Relaxed crystal structures

NbB12 (Fm-3m), relaxed in r2SCAN:
{"group": "Fm-3m", "cell": {"a": 7.34}, "sites": [["Nb", "4a", 0, 0, 0], ["B", "48i", 0.5, 0.17, 0.17]]}

TiB12 (Fm-3m), relaxed in r2SCAN:
{"group": "Fm-3m", "cell": {"a": 7.339}, "sites": [["Ti", "4a", 0, 0, 0], ["B", "48i", 0.5, 0.1697, 0.1697]]}

HfB12 (Fm-3m), relaxed in PBEsol:
{"group": "Fm-3m", "cell": {"a": 7.349}, "sites": [["Hf", "4a", 0, 0, 0], ["B", "48i", 0.5, 0.1696, 0.1696]]}
